Relaxed structures from a DFT study of a Ga dangling bond (backed by three N) near the interface of Al2SiO5 on GaN(0001)

They can include metastable forms and reference structures, such as a clean host or a free molecule. Learned potentials proposed many of the starting structures, and made any amorphous part.

A reaction's end (Al30Ga75H5N75O76Si15, charge +1), relaxed in r2SCAN:
276
Lattice="11.4785 0 0 -0.4415 11.47 0 0.5053 -0.5656 23.5528" pbc="T T T"
N 3.596 0.879 0.018
N 0.49 1.622 0.047
N 10.281 7.809 0.047
N 7.232 8.581 0.037
N 0.986 10.095 0.028
N 2.725 3.918 0.062
N 8.093 5.512 0.068
N 9.378 10.837 0.068
Ga 8.449 0.67 0.518
Ga 5.389 1.463 0.497
Ga 4.543 4.457 0.547
Ga 3.65 7.476 0.547
Ga 7.579 3.702 0.562
Ga 1.436 5.246 0.615
Ga 9.892 5.966 0.599
Ga 6.716 6.792 0.617
Ga 0.583 8.29 0.647
Ga 5.838 9.794 0.571
Ga 2.816 10.507 0.581
Ga 2.262 2.154 0.676
Ga 10.721 2.96 0.67
Ga 8.939 9.043 0.712
Ga -0.33 11.343 0.709
N 8.478 0.651 2.491
N 5.406 1.418 2.477
N 7.609 3.712 2.523
N 4.53 4.462 2.53
N 3.63 7.52 2.534
N 5.853 9.847 2.532
N 2.766 10.582 2.545
N 2.307 2.161 2.602
N 10.71 2.947 2.605
N 1.443 5.26 2.569
N 9.841 6.006 2.562
N 6.739 6.78 2.575
N 0.572 8.297 2.581
N 8.958 9.067 2.63
N -0.336 11.347 2.627
Ga 6.72 0.154 3.168
Ga 3.654 0.891 3.184
Ga 0.548 1.666 3.246
Ga 8.923 2.437 3.169
Ga 5.845 3.199 3.163
Ga 2.771 3.966 3.179
Ga 11.16 4.74 3.211
Ga 8.062 5.499 3.179
Ga 4.964 6.251 3.162
Ga 1.896 7.028 3.227
Ga 10.285 7.784 3.225
Ga 7.167 8.563 3.2
Ga 4.087 9.304 3.172
Ga 1.013 10.081 3.226
Ga 9.363 10.863 3.221
N 6.732 0.157 5.129
N 3.642 0.907 5.145
N 8.939 2.444 5.129
N 5.848 3.211 5.125
N 2.761 3.969 5.143
N 8.065 5.506 5.142
N 4.967 6.27 5.127
N 4.087 9.326 5.14
N 0.556 1.673 5.191
N 11.16 4.743 5.159
N 1.887 7.042 5.177
N 10.283 7.807 5.177
N 7.173 8.571 5.154
N 1.002 10.097 5.177
N 9.382 10.867 5.167
Ga 11.59 -0.111 5.82
Ga 8.498 0.667 5.776
Ga 5.402 1.431 5.759
Ga 2.328 2.191 5.799
Ga 10.707 2.958 5.772
Ga 7.614 3.719 5.759
Ga 4.524 4.495 5.763
Ga 1.451 5.252 5.785
Ga 9.833 6.017 5.777
Ga 6.726 6.781 5.766
Ga 3.663 7.544 5.794
Ga 0.571 8.321 5.821
Ga 8.939 9.078 5.79
Ga 5.845 9.841 5.782
Ga 2.769 10.595 5.805
N 8.513 0.673 7.726
N 5.389 1.443 7.707
N 10.719 2.97 7.727
N 7.616 3.723 7.724
N 4.517 4.513 7.722
N 1.454 5.267 7.738
N 9.845 6.027 7.73
N 6.727 6.791 7.726
N 8.944 9.084 7.748
N 5.848 9.851 7.742
N 11.586 -0.103 7.789
N 2.321 2.199 7.774
N 3.672 7.549 7.751
N 0.582 8.347 7.782
N 2.764 10.598 7.774
Ga 6.731 0.185 8.317
Ga 8.963 2.455 8.34
Ga 5.822 3.229 8.321
Ga 11.175 4.75 8.346
Ga 8.064 5.528 8.309
Ga 3.647 0.907 8.388
Ga 0.54 1.69 8.384
Ga 2.769 3.999 8.382
Ga 4.979 6.273 8.412
Ga 1.909 7.05 8.379
Ga 10.285 7.821 8.359
Ga 7.177 8.57 8.375
Ga 4.091 9.322 8.418
Ga 9.368 10.86 8.41
Ga 1.008 10.133 8.46
N 6.721 0.23 10.238
N 8.981 2.476 10.307
N 5.802 3.246 10.269
N 11.197 4.759 10.309
N 8.082 5.532 10.262
N 1.921 7.061 10.319
N 10.308 7.819 10.305
N 7.175 8.566 10.332
N 3.634 0.907 10.359
N 0.517 1.703 10.36
N 2.761 4.012 10.362
N 4.998 6.259 10.4
N 4.098 9.308 10.379
N 9.331 10.868 10.387
N 0.995 10.181 10.483
Ga 7.594 3.735 10.733
Ga 9.857 6.041 10.822
Ga 8.45 0.703 10.934
Ga 5.394 1.449 10.891
Ga 2.303 2.207 10.872
Ga 6.768 6.791 10.949
Ga 0.591 8.333 10.912
Ga 5.868 9.894 10.897
Ga 11.498 -0.052 11.043
Ga 10.718 3.015 10.972
Ga 4.519 4.5 11.032
Ga 1.461 5.312 10.955
Ga 8.939 9.046 11.036
Ga 3.671 7.536 11.087
Ga 2.833 10.592 11.115
H 9.091 8.836 12.541
O 7.504 3.725 12.599
O 6.177 10.437 12.572
O 2.243 2.128 12.741
O 9.798 5.644 12.68
O 0.911 8.223 12.724
O 8.343 1.111 12.802
O 5.404 1.788 12.756
O 7.108 6.521 12.808
O 11.08 0.428 12.904
O 11.113 3.214 12.911
O 4.212 4.19 12.921
O 1.23 5.503 12.888
O 3.627 7.125 12.866
O 3.391 10.479 12.878
Al 8.186 5.181 13.28
Al 7.036 2.182 13.372
Al 0.63 1.819 13.509
Al 11.181 4.9 13.489
Al 3.862 2.279 13.598
Al 2.257 6.684 13.785
Al 9.506 0.317 13.893
Si 0.601 8.903 14.143
Si 6.457 10.121 14.09
O 8.164 10.207 14.16
O 1.339 10.316 14.338
Al 6.434 7.099 14.365
Si 2.904 10.847 14.358
Si 4.339 4.785 14.459
O 5.872 8.685 14.491
O 10.57 8.906 14.591
O 3.479 0.941 14.656
O 5.629 5.633 14.829
O 8.632 4.682 14.865
O 7.039 2.461 15.025
O 1.327 7.662 15.036
O 4.117 3.281 15.142
O 3.019 5.559 15.105
O 8.077 7.475 15.124
O 6.418 -0.28 15.17
O 0.812 1.771 15.182
Al 8.98 9.033 15.197
O 11.089 5.472 15.276
O 9.721 0.973 15.443
O 3.51 10.282 15.829
H 8.394 6.902 15.861
Si 9.659 4.912 16.024
Al 0.329 6.861 16.31
Al 0.99 0.796 16.534
Si 6.613 2.418 16.534
Al 5.569 -0.383 16.677
Al 3.571 2.392 16.735
O 10.137 3.502 16.728
O 8.918 9.777 16.716
O 5.254 1.502 16.832
O 0.706 10.538 16.787
Al 9.48 1.743 16.937
O 1.809 3.558 16.905
Al 2.855 5.065 17.002
O 9.308 6.146 16.98
O 6.582 3.869 17.195
O 2.609 0.967 17.288
O 11.113 8.093 17.311
O 7.744 1.555 17.402
O 1.509 6.202 17.4
Al 2.583 10.627 17.368
Al 0.272 3.295 17.632
O 3.878 6.579 17.726
O 11.244 1.428 17.806
O 4.012 3.842 17.783
O 6.656 6.779 17.806
O 6.475 10.117 17.827
Si 0.286 9.412 17.901
Si 8.11 9.844 18.08
O 1.923 9.048 18.187
O 4.126 10.77 18.209
Al 8.33 6.707 18.413
Al 2.413 7.346 18.492
Al 5.585 4.008 18.616
Si 5.274 6.86 18.599
O 9.072 -0.162 18.767
O 8.371 8.444 18.865
O 9.208 2.547 19.131
O 11.315 4.132 19.078
O 11.099 10.229 19.084
Al 10.686 0.239 19.27
Al 7.656 1.561 19.314
O 4.858 8.27 19.324
Al 5.326 10.063 19.274
O 8.826 5.286 19.375
O 6.333 2.75 19.605
Si 9.77 4.03 19.615
O 5.365 5.512 19.579
O 6.82 0.097 20.032
O 2.047 6.894 20.066
O 10.729 0.914 20.938
O 5.281 9.947 21.142
O 10.156 3.673 21.22
O 1.75 -0.443 21.257
O 7.812 1.925 21.261
O 1.474 2.52 21.277
O 4.67 2.68 21.338
O 2.309 4.696 21.321
O 9.359 7.321 21.284
O 6.359 7.437 21.319
O 7.962 9.858 21.311
Si 6.333 2.892 21.421
O 11.662 5.946 21.439
O 0.214 8.599 21.419
O 2.901 8.926 21.38
O 6.789 4.438 21.479
Al 5.708 5.801 21.517
Si 2.454 6.318 21.508
O 4.077 6.6 21.505
Al 4.599 8.355 21.544
Si 6.665 10.779 21.497
Al 0.472 4.185 21.566
Al 0.893 0.95 21.745
Al 9.508 2.064 21.674
Al 7.904 8.142 21.692
Al 3.091 3.185 21.762
Si 10.846 7.269 21.836
Si 1.504 9.527 21.806
H 4.059 0.308 22.549
H 8.538 4.954 22.6
H 9.89 10.201 22.601
N 7.162 -0.38 23.27
N 6.358 2.63 23.364
N 2.316 6.479 23.364
N 9.484 1.886 23.512
N 11.703 4.117 23.504
N 5.499 5.665 23.519
N 4.625 8.676 23.505

A reaction's end (Al30Ga75H5N75O76Si15, charge +1), relaxed in r2SCAN:
276
Lattice="11.4785 0 0 -0.4415 11.47 0 0.5053 -0.5656 23.5528" pbc="T T T"
N 3.589 0.916 0.023
N 7.239 8.599 0.045
N 0.995 10.129 0.035
N 0.472 1.656 0.06
N 2.699 3.957 0.08
N 8.077 5.547 0.076
N 10.283 7.84 0.059
N 9.383 10.863 0.076
Ga 8.46 0.717 0.492
Ga 5.386 1.487 0.487
Ga 7.573 3.727 0.543
Ga 3.639 7.526 0.53
Ga 10.689 2.998 0.642
Ga 4.51 4.509 0.573
Ga 1.42 5.289 0.623
Ga 9.879 5.998 0.605
Ga 6.697 6.819 0.621
Ga 0.587 8.324 0.649
Ga 5.849 9.826 0.558
Ga 2.818 10.548 0.582
Ga 2.248 2.187 0.681
Ga 8.939 9.073 0.721
Ga -0.33 11.372 0.713
N 8.473 0.68 2.479
N 5.398 1.438 2.472
N 7.599 3.734 2.513
N 4.512 4.491 2.547
N 3.617 7.553 2.53
N 5.849 9.872 2.529
N 2.758 10.61 2.549
N 2.295 2.185 2.608
N 10.691 2.973 2.59
N 1.428 5.287 2.578
N 9.827 6.033 2.568
N 6.724 6.803 2.582
N 0.562 8.325 2.587
N 8.948 9.092 2.641
N -0.345 11.37 2.634
Ga 6.715 0.181 3.158
Ga 3.646 0.917 3.184
Ga 0.531 1.695 3.238
Ga 8.911 2.461 3.163
Ga 5.834 3.221 3.152
Ga 2.752 3.99 3.183
Ga 11.145 4.76 3.205
Ga 8.048 5.518 3.173
Ga 4.946 6.28 3.161
Ga 1.885 7.054 3.223
Ga 10.275 7.808 3.226
Ga 7.157 8.586 3.2
Ga 4.079 9.332 3.165
Ga 1.006 10.107 3.225
Ga 9.351 10.89 3.219
N 6.719 0.176 5.127
N 3.631 0.923 5.149
N 8.924 2.458 5.126
N 5.834 3.223 5.117
N 2.744 3.981 5.147
N 8.049 5.517 5.139
N 4.946 6.282 5.126
N 4.071 9.343 5.136
N 0.539 1.69 5.189
N 11.144 4.753 5.157
N 1.869 7.055 5.175
N 10.268 7.823 5.185
N 7.158 8.587 5.164
N 0.99 10.112 5.18
N 9.364 10.882 5.177
Ga 11.58 -0.094 5.809
Ga 8.478 0.688 5.776
Ga 5.39 1.45 5.766
Ga 2.313 2.203 5.798
Ga 10.687 2.97 5.775
Ga 7.596 3.729 5.754
Ga 4.51 4.501 5.758
Ga 1.433 5.262 5.782
Ga 9.818 6.026 5.766
Ga 6.706 6.787 5.752
Ga 3.645 7.559 5.782
Ga 0.561 8.334 5.815
Ga 8.925 9.092 5.789
Ga 5.825 9.863 5.772
Ga 2.757 10.613 5.805
N 8.489 0.69 7.736
N 5.379 1.455 7.72
N 10.694 2.97 7.732
N 7.597 3.727 7.715
N 4.5 4.502 7.717
N 1.434 5.265 7.735
N 9.83 6.029 7.723
N 6.698 6.784 7.714
N 3.645 7.554 7.734
N 5.816 9.866 7.737
N 11.572 -0.098 7.784
N 2.305 2.196 7.773
N 0.569 8.349 7.782
N 8.927 9.088 7.782
N 2.745 10.608 7.776
Ga 6.709 0.193 8.334
Ga 11.156 4.747 8.348
Ga 8.047 5.523 8.297
Ga 10.29 7.801 8.335
Ga 7.119 8.566 8.319
Ga 3.638 0.915 8.4
Ga 0.526 1.697 8.382
Ga 8.933 2.475 8.365
Ga 5.817 3.24 8.351
Ga 2.751 3.995 8.381
Ga 4.935 6.267 8.39
Ga 1.895 7.042 8.377
Ga 4.058 9.319 8.414
Ga 9.356 10.896 8.372
Ga 0.992 10.135 8.458
N 8.068 5.54 10.23
N 6.706 0.218 10.262
N 0.499 1.688 10.35
N 8.945 2.485 10.332
N 5.809 3.257 10.302
N 11.166 4.749 10.305
N 1.893 7.04 10.312
N 10.297 7.811 10.334
N 7.119 8.553 10.305
N 3.633 0.905 10.375
N 2.736 3.997 10.354
N 4.93 6.247 10.357
N 4.061 9.286 10.369
N 9.314 10.876 10.407
N 0.974 10.166 10.478
Ga 8.897 9.051 10.663
Ga 7.589 3.782 10.847
Ga 5.394 1.462 10.931
Ga 2.285 2.199 10.88
Ga 9.823 6.003 10.854
Ga 6.698 6.741 10.886
Ga 0.61 8.321 10.935
Ga 5.814 9.89 10.894
Ga 8.419 0.725 10.966
Ga 10.698 2.998 10.978
Ga 4.489 4.491 11.043
Ga 1.433 5.289 10.962
Ga 11.508 -0.058 11.055
Ga 3.634 7.513 11.115
Ga 2.813 10.585 11.111
H 8.527 8.122 12.493
H 9.268 8.262 12.549
O 5.996 10.327 12.604
O 2.224 2.086 12.74
O 7.556 3.834 12.698
O 9.792 5.677 12.707
O 6.898 6.463 12.685
O 0.987 8.165 12.733
O 8.338 1.074 12.831
O 5.45 1.803 12.791
O 11.084 0.366 12.897
O 11.092 3.15 12.881
O 4.157 4.148 12.91
O 1.187 5.439 12.862
O 3.578 7.057 12.888
O 3.294 10.398 12.873
Al 7.101 2.256 13.41
Al 0.612 1.774 13.519
Al 11.141 4.821 13.498
Al 8.193 5.407 13.52
Al 3.857 2.223 13.6
Al 2.168 6.63 13.796
Al 9.5 0.17 13.881
O 8.165 10.032 13.922
Si 6.465 10.063 14.085
Si 0.552 8.796 14.157
Al 6.364 7.035 14.313
O 10.466 8.84 14.333
Si 4.287 4.742 14.446
O 1.321 10.182 14.433
Si 2.865 10.77 14.368
O 3.445 0.869 14.621
O 5.954 8.644 14.637
O 8.138 7.034 14.663
O 5.587 5.567 14.818
O 8.774 4.462 14.877
Al 8.848 8.631 14.9
O 7.116 2.409 15.075
O 4.092 3.231 15.131
O 2.97 5.505 15.102
O 1.141 7.519 15.061
O 6.529 -0.29 15.154
O 0.779 1.727 15.19
O 11.205 5.23 15.27
O 9.712 0.739 15.46
O 3.567 10.265 15.822
Si 9.775 4.74 16.04
Al 0.108 6.737 16.437
O 8.679 9.347 16.408
Al 5.639 -0.379 16.638
Al 1.087 0.843 16.581
Si 6.689 2.44 16.574
O 5.324 1.515 16.825
Al 3.655 2.401 16.761
O 10.116 3.354 16.863
O 0.78 10.593 16.863
Al 9.505 1.36 17.012
O 1.778 3.515 16.982
Al 2.791 5.045 16.981
O 9.708 6.101 16.962
O 6.622 3.895 17.215
O 2.715 0.982 17.296
O 11.157 8.172 17.333
O 1.474 6.187 17.422
Al 2.672 10.635 17.377
O 7.786 1.604 17.518
Al 0.245 3.242 17.723
O 4.027 3.887 17.746
O 3.901 6.605 17.684
O 6.719 6.784 17.715
Si 8.164 9.726 17.84
O 6.547 10.128 17.752
O 11.328 1.389 17.887
Si 0.396 9.427 17.943
Al 8.435 6.723 18.232
O 2.029 9.053 18.172
O 4.226 10.801 18.194
O 9.369 -0.257 18.258
Al 2.429 7.331 18.449
Si 5.331 6.899 18.514
Al 5.581 4.083 18.596
O 8.466 8.442 18.788
O 11.317 4.108 19.173
Al 5.449 10.063 19.212
O 11.243 10.181 19.188
Al 10.769 0.149 19.262
O 8.818 5.3 19.273
O 4.971 8.304 19.262
Al 7.549 1.714 19.381
O 9.17 2.535 19.442
O 5.398 5.588 19.543
O 6.209 2.807 19.63
Si 9.756 4.082 19.668
O 7.089 0.067 19.955
O 2.069 6.957 20.047
O 10.689 0.894 20.91
O 5.35 10.016 21.078
O 1.743 -0.381 21.291
O 7.668 1.957 21.338
O 1.42 2.559 21.302
O 10.116 3.805 21.295
O 2.33 4.719 21.301
O 9.387 7.293 21.292
O 6.358 7.49 21.341
O 8.042 9.845 21.333
O 4.614 2.603 21.407
O 0.23 8.641 21.446
O 2.929 9.034 21.358
Al 9.438 2.13 21.541
Si 6.245 2.922 21.507
O 6.702 4.466 21.494
Al 5.676 5.866 21.5
O 0.282 6.016 21.465
Si 2.424 6.347 21.489
O 4.057 6.671 21.496
Al 4.61 8.43 21.528
Si 6.756 10.793 21.473
Al 0.462 4.225 21.561
Al 7.932 8.13 21.699
Al 0.838 0.984 21.758
Al 3.054 3.198 21.784
Si 1.519 9.584 21.809
Si 10.873 7.308 21.852
H 4.045 0.352 22.555
H 8.544 4.994 22.608
H 9.894 10.218 22.61
N 7.181 -0.352 23.249
N 9.468 1.924 23.433
N 6.318 2.683 23.413
N 2.317 6.515 23.366
N 11.695 4.162 23.509
N 5.478 5.709 23.526
N 4.632 8.73 23.493

A reaction's end (Al30Ga75H5N75O76Si15, charge +1), relaxed in HSE06:
276
Lattice="11.4785 0 0 -0.4415 11.47 0 0.5053 -0.5656 23.5528" pbc="T T T"
N 3.584 0.925 0.039
N 0.47 1.663 0.074
N 2.696 3.964 0.1
N 8.072 5.551 0.088
N 10.276 7.846 0.075
N 7.231 8.603 0.064
N 0.987 10.137 0.052
N 9.375 10.87 0.088
Ga 8.455 0.722 0.507
Ga 5.381 1.495 0.499
Ga 3.631 7.532 0.549
Ga 7.571 3.732 0.556
Ga 4.509 4.513 0.585
Ga 1.417 5.297 0.638
Ga 9.87 6.006 0.622
Ga 6.691 6.821 0.637
Ga 5.843 9.832 0.575
Ga 2.81 10.558 0.602
Ga 2.244 2.194 0.7
Ga 10.688 3.002 0.659
Ga 0.58 8.332 0.664
Ga 8.932 9.081 0.734
Ga -0.338 11.38 0.727
N 8.467 0.688 2.488
N 5.395 1.446 2.482
N 7.596 3.739 2.523
N 3.612 7.561 2.542
N 5.843 9.881 2.538
N 2.291 2.192 2.623
N 10.688 2.98 2.603
N 4.51 4.497 2.557
N 1.425 5.295 2.589
N 9.823 6.039 2.579
N 6.72 6.809 2.593
N 0.558 8.333 2.597
N 8.943 9.1 2.65
N 2.754 10.619 2.563
N -0.349 11.379 2.644
Ga 6.711 0.188 3.171
Ga 3.643 0.925 3.198
Ga 8.908 2.468 3.176
Ga 5.831 3.228 3.165
Ga 2.75 3.998 3.196
Ga 11.141 4.768 3.217
Ga 8.043 5.524 3.184
Ga 4.942 6.287 3.173
Ga 1.881 7.062 3.236
Ga 10.271 7.816 3.236
Ga 7.152 8.593 3.209
Ga 4.075 9.339 3.179
Ga 1 10.115 3.238
Ga 9.347 10.898 3.229
Ga 0.527 1.701 3.253
N 6.716 0.184 5.135
N 8.921 2.465 5.135
N 5.832 3.23 5.127
N 8.047 5.524 5.145
N 4.943 6.29 5.133
N 4.068 9.351 5.145
N 3.63 0.932 5.159
N 0.537 1.698 5.2
N 2.742 3.99 5.157
N 11.141 4.761 5.165
N 1.867 7.064 5.184
N 10.266 7.83 5.185
N 7.154 8.595 5.165
N 0.986 10.121 5.188
N 9.362 10.893 5.178
Ga 11.574 -0.087 5.822
Ga 8.477 0.694 5.788
Ga 5.39 1.456 5.777
Ga 2.311 2.211 5.806
Ga 10.685 2.979 5.783
Ga 7.595 3.738 5.763
Ga 4.509 4.511 5.767
Ga 1.431 5.272 5.79
Ga 9.815 6.036 5.773
Ga 6.705 6.797 5.758
Ga 3.642 7.567 5.791
Ga 0.555 8.343 5.824
Ga 8.923 9.101 5.789
Ga 5.824 9.87 5.782
Ga 2.754 10.62 5.813
N 8.487 0.694 7.744
N 5.379 1.462 7.731
N 10.693 2.98 7.739
N 7.597 3.735 7.722
N 4.501 4.513 7.724
N 1.433 5.276 7.741
N 9.827 6.04 7.723
N 6.7 6.793 7.713
N 3.644 7.563 7.742
N 5.818 9.873 7.742
N 11.568 -0.09 7.792
N 2.304 2.206 7.781
N 0.565 8.36 7.784
N 8.927 9.099 7.753
N 2.744 10.617 7.783
Ga 6.71 0.197 8.341
Ga 11.151 4.762 8.349
Ga 8.047 5.535 8.3
Ga 10.273 7.823 8.346
Ga 7.141 8.576 8.327
Ga 3.637 0.923 8.402
Ga 0.523 1.703 8.382
Ga 8.933 2.48 8.365
Ga 5.818 3.25 8.353
Ga 2.751 4.008 8.382
Ga 4.942 6.28 8.394
Ga 1.889 7.056 8.379
Ga 4.061 9.328 8.415
Ga 9.349 10.884 8.393
Ga 0.989 10.142 8.461
N 8.07 5.548 10.233
N 6.705 0.222 10.28
N 8.947 2.496 10.335
N 5.811 3.266 10.306
N 11.165 4.762 10.306
N 1.892 7.055 10.314
N 10.296 7.818 10.303
N 7.13 8.562 10.272
N 3.635 0.915 10.378
N 0.502 1.702 10.354
N 2.738 4.01 10.355
N 4.94 6.257 10.362
N 4.062 9.297 10.376
N 9.312 10.882 10.386
N 0.976 10.178 10.486
Ga 7.592 3.794 10.84
Ga 9.826 6.035 10.845
Ga 8.435 0.729 10.944
Ga 5.395 1.474 10.925
Ga 2.289 2.211 10.871
Ga 6.716 6.773 10.884
Ga 0.584 8.327 10.926
Ga 8.9 9.04 10.863
Ga 5.831 9.878 10.863
Ga 11.492 -0.049 11.028
Ga 10.701 3.014 10.968
Ga 4.493 4.505 11.035
Ga 1.431 5.303 10.952
Ga 3.632 7.518 11.102
Ga 2.815 10.594 11.113
H 8.97 8.743 12.403
O 6.118 10.216 12.601
O 2.239 2.106 12.735
O 7.566 3.828 12.694
O 9.794 5.687 12.698
O 6.892 6.444 12.686
O 0.944 8.177 12.73
O 8.335 1.074 12.839
O 5.455 1.8 12.796
O 11.083 0.405 12.903
O 11.101 3.168 12.882
O 4.168 4.149 12.914
O 1.191 5.449 12.86
O 3.571 7.076 12.882
O 3.341 10.443 12.883
H 8.395 9.604 13.075
Al 7.096 2.269 13.412
Al 0.638 1.806 13.505
Al 11.14 4.843 13.486
Al 8.201 5.406 13.491
Al 3.865 2.235 13.596
Al 2.18 6.624 13.791
Al 9.548 0.315 13.903
O 8.193 10.039 13.979
Si 6.377 10.023 14.127
Si 0.567 8.792 14.164
Al 6.367 7.015 14.298
Si 4.292 4.741 14.446
O 1.34 10.179 14.42
Si 2.867 10.794 14.369
O 10.497 8.835 14.451
O 3.425 0.892 14.626
O 8.132 7.035 14.664
O 5.924 8.608 14.681
O 5.587 5.564 14.823
O 8.778 4.477 14.866
Al 8.918 8.539 15.018
O 7.109 2.394 15.083
O 4.098 3.235 15.133
O 2.978 5.504 15.102
O 1.18 7.521 15.056
O 6.522 -0.315 15.178
O 0.749 1.714 15.18
O 11.199 5.259 15.267
O 9.678 0.761 15.511
O 3.569 10.294 15.825
Si 9.771 4.764 16.032
Al 0.139 6.747 16.423
O 8.598 9.401 16.409
Al 1.08 0.846 16.573
Si 6.676 2.44 16.582
Al 5.624 -0.362 16.672
O 5.313 1.512 16.827
Al 3.639 2.409 16.756
O 10.118 3.377 16.85
O 0.787 10.597 16.856
O 1.784 3.516 16.955
Al 2.8 5.049 16.979
O 9.688 6.122 16.952
Al 9.496 1.405 17.06
O 6.595 3.89 17.222
O 2.703 0.99 17.294
O 11.158 8.179 17.311
O 1.482 6.19 17.424
Al 2.66 10.643 17.374
O 7.766 1.612 17.537
Al 0.251 3.251 17.697
O 3.901 6.599 17.695
O 4.014 3.882 17.755
O 6.719 6.775 17.755
O 6.53 10.153 17.796
O 11.323 1.398 17.879
Si 0.398 9.429 17.933
Si 8.145 9.748 17.871
O 2.023 9.049 18.163
O 4.205 10.803 18.209
O 9.357 -0.247 18.29
Al 8.434 6.716 18.254
Si 5.324 6.893 18.535
Al 2.435 7.33 18.462
Al 5.565 4.081 18.609
O 8.475 8.446 18.774
O 11.328 4.107 19.145
Al 5.418 10.059 19.235
O 11.243 10.191 19.169
Al 10.771 0.159 19.269
O 8.846 5.296 19.276
O 4.956 8.303 19.26
Al 7.549 1.73 19.409
O 9.186 2.532 19.408
O 6.207 2.82 19.649
O 5.377 5.584 19.559
Si 9.78 4.072 19.654
O 7.071 0.092 20.001
O 2.067 6.959 20.057
O 10.697 0.904 20.915
O 5.336 10.011 21.088
O 1.732 -0.381 21.306
O 7.69 2.008 21.338
O 1.427 2.568 21.326
O 10.141 3.796 21.279
O 2.32 4.729 21.327
O 9.382 7.304 21.312
O 8.02 9.834 21.342
O 4.617 2.639 21.421
O 6.342 7.496 21.36
O 2.916 9.034 21.381
Si 6.249 2.947 21.52
O 6.696 4.49 21.51
Al 5.658 5.875 21.528
O 0.287 6.028 21.487
Si 2.406 6.358 21.508
O 4.042 6.678 21.516
O 0.223 8.647 21.465
Si 6.742 10.785 21.49
Al 9.453 2.137 21.564
Al 0.469 4.233 21.6
Al 4.595 8.432 21.566
Al 7.919 8.126 21.726
Al 0.843 0.993 21.774
Al 3.055 3.213 21.807
Si 1.51 9.588 21.831
Si 10.867 7.315 21.872
H 4.036 0.36 22.574
H 8.532 4.999 22.622
H 9.888 10.224 22.625
N 7.175 -0.346 23.258
N 9.468 1.929 23.449
N 6.319 2.689 23.419
N 2.309 6.524 23.382
N 11.688 4.17 23.53
N 5.469 5.716 23.544
N 4.623 8.739 23.515
